Relaxed structures: P21/m Ta2Se3(10-1) on P-6m2 WC(10-10)

3 cells of Ta2Se3(10-1) on 12 of WC(10-10), with [111] along [2-429]; the film is strained by +1.1% and −3.8% in the plane and +1.3% along its normal. The learned potential PET-MAD placed the film on the substrate, for up to three pairs of terminations. DFT then relaxed up to 6 Å on each side of the interface, with the rest of the substrate held and the rest of the film rigid, and the same atoms of each slab alone.

The interface (60 C, 36 Se, 24 Ta and 60 W atoms), relaxed in r2SCAN+rVV10:
180
Lattice="8.4986 5.8098 0 -8.4986 5.8098 0 0 0 35.84" pbc="T T F"
W -2.835 2.905 6.741
W -0.002 2.905 6.741
W 2.83 2.905 6.741
W -5.668 5.809 6.741
W -2.835 5.809 6.741
W -0.002 5.809 6.741
W 2.831 5.809 6.741
W 5.663 5.809 6.741
W 8.496 5.809 6.741
W -2.835 8.714 6.741
W -0.002 8.714 6.741
W 2.831 8.714 6.741
C -1.42 1.452 7.467
C 1.413 1.452 7.467
C -4.253 4.357 7.467
C -1.42 4.357 7.467
C 1.413 4.357 7.467
C 4.246 4.357 7.467
C -4.253 7.262 7.467
C -1.42 7.262 7.467
C 1.413 7.262 7.467
C 4.246 7.262 7.467
C -1.42 10.167 7.467
C 1.413 10.167 7.467
W -0.002 1.452 9.172
W -5.667 4.357 9.172
W -2.834 4.357 9.172
W -0.001 4.357 9.172
W 2.831 4.357 9.172
W 5.664 4.357 9.172
W -5.667 7.262 9.172
W -2.834 7.262 9.172
W -0.002 7.262 9.172
W 2.831 7.262 9.172
W 5.664 7.262 9.172
W -0.002 10.167 9.172
C -1.421 2.905 10.028
C 1.411 2.905 10.028
C 4.244 2.905 10.028
C -7.087 5.81 10.028
C -4.254 5.81 10.028
C -1.421 5.81 10.028
C 1.411 5.81 10.028
C 4.244 5.81 10.028
C 7.077 5.81 10.028
C -1.421 8.715 10.028
C 1.411 8.715 10.028
C 4.244 8.715 10.028
W 0 0 11.702
W -2.833 2.905 11.702
W 0 2.905 11.702
W 2.833 2.905 11.702
W -5.666 5.81 11.702
W -2.833 5.81 11.702
W 0 5.81 11.702
W 2.833 5.81 11.702
W 5.666 5.81 11.702
W -2.833 8.715 11.702
W 0 8.715 11.702
W 2.833 8.715 11.702
C -1.416 1.452 12.54
C 1.416 1.453 12.54
C -4.249 4.357 12.54
C -1.416 4.357 12.54
C 1.416 4.357 12.54
C 4.249 4.357 12.54
C -4.249 7.262 12.54
C -1.416 7.262 12.54
C 1.416 7.262 12.54
C 4.249 7.262 12.54
C -1.416 10.167 12.54
C 1.416 10.167 12.54
W -0.003 1.454 14.216
W -5.661 4.355 14.223
W -2.832 4.354 14.222
W -0.002 4.355 14.212
W 2.832 4.356 14.218
W 5.663 4.362 14.221
W -5.665 7.26 14.212
W -2.83 7.265 14.216
W 0.002 7.271 14.214
W 2.836 7.268 14.226
W 5.661 7.264 14.229
W 0.001 10.17 14.217
C 1.417 2.891 15.046
C 4.251 2.906 15.046
C -7.082 5.807 15.043
C -4.234 5.802 15.04
C -1.409 5.819 15.043
C 1.425 5.81 15.033
C -1.417 2.906 15.065
C 4.243 5.809 15.075
C 7.07 5.819 15.053
C -1.417 8.719 15.063
C 1.425 8.723 15.067
C 4.244 8.713 15.092
W 0.019 0.031 16.706
W 2.827 2.861 16.729
W -5.646 5.786 16.727
W -2.839 5.799 16.744
W -0.002 5.794 16.701
W 5.67 5.818 16.736
W -2.848 8.695 16.732
W 0.022 8.725 16.726
W -2.829 2.934 16.76
W 0.005 2.903 16.755
W 2.8 5.798 16.756
W 2.822 8.722 16.801
C 1.435 4.31 17.318
C -1.381 4.392 17.324
C 1.377 7.271 17.335
C -4.223 7.274 17.373
C 1.446 1.343 17.502
C 4.255 4.359 17.456
C 4.257 7.236 17.502
C -1.412 7.281 17.468
C -1.421 10.184 17.512
C 1.4 10.271 17.477
C -1.437 1.49 17.575
C -4.201 4.332 17.556
Ta -7.082 5.842 19.364
Se -1.002 10.738 19.407
Se 4.427 3.793 19.483
Se 4.723 7.169 19.547
Se -1.287 7.513 19.582
Ta -1.094 1.734 19.684
Se 1.664 5.63 19.731
Se 2.135 9.063 19.652
Se 1.314 2.487 20.051
Se -1.435 4.316 20.065
Se -4.492 6.321 20.09
Ta -3.904 3.898 20.302
Ta -0.049 9.095 21.149
Ta 5.619 5.171 21.174
Ta 2.753 7.177 21.345
Ta 2.857 4.13 21.416
Ta -0.126 6.239 21.44
Ta -3.015 8.074 21.39
Se -7.102 5.275 22.273
Se -1.551 1.299 22.361
Ta 0.846 1.917 22.432
Ta -2.003 3.85 22.506
Ta -4.478 5.564 22.546
Se -4.38 3.111 22.745
Se -1.75 9.643 22.989
Se 3.928 5.712 23.051
Se 1.027 7.787 23.078
Se 0.601 4.319 23.285
Se -2.128 6.346 23.309
Se -5.1 8.095 23.254
Se 0.852 1.704 25.513
Se -1.98 3.641 25.513
Se -4.813 5.577 25.513
Se 6.118 6.101 25.649
Se 3.285 8.037 25.649
Se 0.452 9.974 25.649
Se 3.044 4.816 25.839
Se 0.211 6.753 25.839
Se -2.622 8.689 25.839
Ta 0.556 4.235 26.195
Ta -2.276 6.172 26.195
Ta -5.109 8.109 26.195
Ta -1.24 1.785 27.337
Ta -4.073 3.722 27.337
Ta -6.906 5.659 27.337
Ta 4.389 6.618 27.436
Ta 1.557 8.555 27.436
Ta -1.276 10.491 27.436
Ta 2.588 4.138 28.215
Ta -0.245 6.074 28.215
Ta -3.078 8.011 28.215
Se 0.148 3.628 28.765
Se -2.685 5.565 28.765
Se -5.518 7.502 28.765
Se 5.048 4.628 29.088
Se 2.215 6.564 29.088
Se -0.618 8.501 29.088
Se -0.145 0.347 29.17
Se -2.978 2.283 29.17
Se -5.811 4.22 29.17

The strained slab of P21/m Ta2Se3(10-1) alone (36 Se and 24 Ta atoms), relaxed in r2SCAN+rVV10:
60
Lattice="8.4986 5.8098 0 -8.4986 5.8098 0 0 0 23.04" pbc="T T F"
Se 1.504 5.672 6.611
Se -1.233 7.555 6.587
Se 4.779 7.108 6.737
Se 1.973 9.091 6.658
Se -0.846 11.009 6.705
Se 4.324 3.658 6.824
Se 1.181 2.342 7.055
Se -1.633 4.266 7.071
Se -4.417 6.203 7.058
Ta -1.269 1.812 7.612
Ta -4.074 3.744 7.605
Ta -6.871 5.712 7.602
Ta 5.58 5.144 8.416
Ta 2.548 7.154 8.391
Ta -0.163 9.025 8.363
Ta 2.396 4.253 8.512
Ta -0.222 6.103 8.534
Ta -2.876 7.951 8.469
Ta 0.809 1.708 9.603
Ta -2.049 3.615 9.604
Ta -4.854 5.581 9.595
Se -1.658 1.147 10.038
Se -4.518 3.096 10.028
Se -7.315 5.038 10.013
Se 3.731 5.676 10.114
Se 0.891 7.63 10.233
Se -1.881 9.517 10.202
Se 3.319 2.296 10.299
Se -2.334 6.16 10.343
Se 0.468 4.224 10.359
Se 0.699 1.6 12.705
Se -2.134 3.537 12.705
Se -4.966 5.473 12.705
Se 5.965 5.997 12.841
Se 3.132 7.933 12.841
Se 0.299 9.87 12.841
Se 2.891 4.712 13.031
Se 0.058 6.649 13.031
Se -2.775 8.585 13.031
Ta 0.403 4.131 13.386
Ta -2.43 6.068 13.386
Ta -5.263 8.005 13.386
Ta -1.393 1.682 14.529
Ta -4.226 3.618 14.529
Ta -7.059 5.555 14.529
Ta 4.236 6.514 14.628
Ta 1.403 8.451 14.628
Ta -1.429 10.387 14.628
Ta 2.435 4.034 15.407
Ta -0.398 5.97 15.407
Ta -3.231 7.907 15.407
Se -0.005 3.525 15.956
Se -2.838 5.461 15.956
Se -5.671 7.398 15.956
Se 4.895 4.524 16.28
Se 2.062 6.461 16.28
Se -0.771 8.397 16.28
Se -0.298 0.243 16.362
Se -3.131 2.179 16.362
Se -5.964 4.116 16.362
